Crystal record: YBiCu2Te4 (P2/m)

This crystal was built from YScCu2Te4 (P2/m; itself a constructed crystal) by replacing Sc by Bi.

Method
We optimised the atoms and lattice with plane-wave r2SCAN in VASP, keeping the symmetry. We then ran G0W0@HSE06 (VASP) on the result. For comparison we relaxed it with PBEsol (GPAW).

Computing times, on virtual CPUs of a shared AMD EPYC server
Method | k-points | One run
r2SCAN (VASP) | 4×6×4 | not given
PBEsol (GPAW) | 4×6×4 | 2.6 min on 2 CPUs
mBJ (VASP) | 4×6×4 | not given
SCAN0 (VASP) | 2×4×2 | not given
HSE06 (VASP) | 2×4×2 | not given
G0W0@HSE06 (VASP) | 2×4×2 | not given
evGW@r2SCAN (VASP) | 2×4×2 | not given
One run is the wall time to compute the 8-atom cell from scratch, at fixed geometry with those k-points, plus any analysis of its bands, orbitals and charges, which differs between methods.

The G0W0@HSE06 gap is rough, as its basis and k-mesh aren't fully converged. Spin-orbit coupling is left out of the properties listed below, though the crystal holds Bi and Te. Optical values are for the mean permittivity over polarisations, from direct transitions, broadened by 0.1 eV or more, and lack excitons, local fields and phonons. They have a k-mesh of their own (6×10×6), which can leave them a few per cent off. For G0W0@HSE06 they come from the transitions of r2SCAN, all moved by the difference between the direct gaps, which can jump by a few tenths of an eV where that gap changes its k-point or its bands. The onset of absorption is not the band gap. In tests on known crystals, it was typically 23% too low in PBEsol and 8% too low in r2SCAN.

Structure
The crystal is monoclinic (P2/m). Its primitive cell in extended XYZ format, in Å:
8
Lattice="7.0947 0 -0.1017 0 4.3894 0 -0.4325 0 7.4505" pbc="T T T"
Bi -0.216 2.195 3.725
Cu 2.538 0 2.591
Cu 4.124 0 4.758
Y 0 0 0
Te 1.546 0 5.085
Te 5.117 0 2.263
Te 1.769 2.195 1.308
Te 4.893 2.195 6.041

Properties
Property | r2SCAN | G0W0@HSE06 | PBEsol
Band gap (eV) | 1.36 | 1.82 | 0.92
Formation energy (eV/atom) | −0.587 | n/a | −0.469
Volume per atom (Å³) | 28.98 | n/a | 27.56
Onset of strong absorption (10 per μm), in eV | 1.86 | 2.29 | 1.56

In r2SCAN the valence edge is mainly Te p and Cu d; the conduction edge is mainly Y d. evGW@r2SCAN tends to overestimate gaps. The self-consistent evGW@r2SCAN in the program VASP gives a band gap of 1.71 eV. SCAN0 typically makes a semiconductor's gap 0.7 eV too wide. The hybrid SCAN0 in the program VASP disagrees on the band gap, giving 2.57 eV.

Stability
At 0 K, the machine-learned potential MACE-MPA-0+D3(BJ) finds no imaginary vibration in a supercell of 32 atoms.